Relaxed structures from a DFT study of interstitial H in amorphous In-Ga-Zn oxide (In:Ga:Zn = 1:2:1)

They can include metastable forms and reference structures, such as a clean host or a free molecule. Learned potentials proposed many of the starting structures, and made any amorphous part.

A periodic cell (Ga36HIn18O99Zn18, charge -1), relaxed in HSE06:
172
Lattice="12.9293 0 0 0 12.9293 0 0 0 12.9293" pbc="T T T"
Zn 5.065 2.208 0.047
O 7.441 6.264 0.16
O 6.231 11.257 0.223
Zn 12.622 7.524 0.333
In 5.619 5.409 0.507
Ga 4.774 12.415 0.454
O 0.953 3.867 0.598
In 9.427 5.858 0.631
Ga 2.449 10.75 0.568
O 4.401 7.477 0.749
Ga 7.935 11.931 0.7
In 5.395 9.35 0.82
O 0.652 0.666 1.04
O 11.508 9.047 0.999
O 3.642 4.762 1.142
Ga 11.998 1.577 1.216
O 10.307 0.989 1.369
O 9.311 7.829 1.426
O 5.098 0.927 1.533
O 1.061 7.832 1.586
O 4.041 10.894 1.579
In 2.667 6.657 1.661
O 1.192 10.837 1.885
Ga 0.955 3.543 2.44
O 7.522 2.304 2.49
O 6.069 4.883 2.494
O 9.218 4.919 2.536
O 7.881 12.403 2.511
Ga 0.801 12.53 2.506
Ga 10.573 8.721 2.602
O 6.182 8.821 2.612
O 12.357 2.577 2.732
Zn 7.908 8.073 2.721
Zn 9.115 1.221 2.823
Zn 0.572 9.213 2.786
H 0.022 5.766 2.909
Ga 7.635 4.057 3.017
Ga 6.164 1.11 3.077
O 0.859 5.311 3.081
O 2.476 2.908 3.233
O 9.075 9.671 3.157
In 4.186 4.313 3.29
Zn 3.672 11.467 3.43
O 11.197 7.065 3.479
O 12.25 12.836 3.506
O 3.388 6.237 3.628
O 2.189 12.82 3.684
O 11.817 9.573 3.846
Ga 8.364 11.158 3.845
O 4.909 2.446 3.862
Ga 9.869 5.851 4.005
Ga 3.304 1.397 4.093
O 4.744 12.927 4.089
O 8.512 7.06 4.292
Ga 5.686 9.344 4.298
Ga 11.843 1.682 4.446
O 3.921 9.846 4.444
O 10.009 1.771 4.471
O 1.042 8.191 4.486
O 6.729 10.795 4.666
O 7.016 1.044 4.855
O 7.625 4.091 4.861
Ga 12.093 7.899 4.943
In 11.657 11.379 4.935
O 9.629 11.935 4.902
In 1.699 6.116 5.009
Zn 4.721 6.63 5.226
O 6.104 7.899 5.341
O 12.717 3.076 5.35
O 4.845 4.705 5.48
O 10.131 4.862 5.506
In 6.038 2.944 5.572
In 2.394 9.255 5.698
O 0.888 10.805 5.748
O 12.726 6.299 5.798
In 5.938 12.384 5.812
Zn 1.254 12.726 5.751
In 8.849 0.771 5.893
O 2.483 1.413 5.882
Ga 7.852 7.493 5.903
O 12.292 0.51 5.982
O 2.148 4.385 6.112
O 3.1 7.257 6.23
Ga 1.258 2.838 6.407
Zn 11.828 4.55 6.373
Ga 8.574 4.381 6.469
O 11.061 8.194 6.452
O 7.688 12.308 6.926
O 4.912 1.764 7.016
O 8.2 8.938 6.999
O 4.327 11.946 6.999
Zn 3.692 4.822 7.068
O 7.947 6.07 7.088
O 11.443 11.238 7.06
O 7.428 2.848 7.186
Ga 3.476 0.589 7.45
Ga 11.381 0.129 7.58
O 9.872 1.201 7.699
In 10.178 9.639 7.699
O 2.465 9.491 7.789
O 1.715 12.57 7.788
In 12.2 6.897 7.864
O 4.952 8.542 7.975
In 0.643 10.658 7.965
O 0.927 2.562 8.187
O 9.386 4.255 8.207
Ga 3.259 7.568 8.2
Ga 6.755 8.767 8.23
Zn 4.373 10.416 8.19
Ga 6.15 2.163 8.364
O 4.094 5.874 8.518
O 1.314 6.908 8.504
O 12.108 9.13 8.654
Ga 7.714 11.848 8.692
Zn 12.337 3.999 8.832
Ga 8.706 6.05 8.838
O 6.456 10.482 8.844
Ga 9.579 2.598 8.963
O 9.442 11.079 9.019
O 12.337 0.078 9.101
O 6.605 0.546 9.062
Ga 1.153 0.94 9.064
O 10.45 6.682 9.24
O 3.17 1.095 9.302
O 7.705 7.698 9.364
O 5.305 3.258 9.553
O 11.224 2.62 9.756
Zn 5.352 5.193 9.785
O 4.049 10.884 10.137
Zn 3.507 2.837 10.233
O 7.554 5.304 10.2
O 3.101 7.973 10.207
O 1 10.415 10.172
O 8.353 2.397 10.446
In 1.411 6.157 10.394
Ga 12.391 9.408 10.458
O 12.456 5.126 10.556
Ga 2.66 9.744 10.574
Zn 3.743 12.71 10.629
Ga 11.874 1.14 10.699
O 2.41 4.336 10.703
O 7.758 11.766 10.702
Zn 6.171 10.51 10.835
O 0.805 1.138 10.891
In 7.046 0.767 11.035
Ga 11.14 6.582 10.994
Ga 9.652 11.418 10.956
O 12.656 7.753 11.234
O 10.361 0.209 11.252
In 7.289 7.285 11.327
O 10.92 10.062 11.283
Ga 7.728 3.942 11.412
O 5.175 6.2 11.429
O 9.589 7.538 11.743
O 5.143 0.51 11.76
O 5.988 8.873 11.796
Ga 3.807 7.394 11.861
O 3.246 2.487 12.318
Zn 12.309 4.18 12.3
O 11.712 2.326 12.444
O 6.219 3.602 12.406
O 2.278 6.317 12.364
O 2.842 9.389 12.384
Zn 1.853 1.124 12.516
In 9.6 1.864 12.527
O 9.188 3.951 12.527
Ga 2.523 4.249 12.575
O 2.954 12.324 12.604
Ga 10.03 9.092 12.775
O 9.053 10.711 12.81
O 7.909 0.703 12.884
O 11.429 5.903 12.863
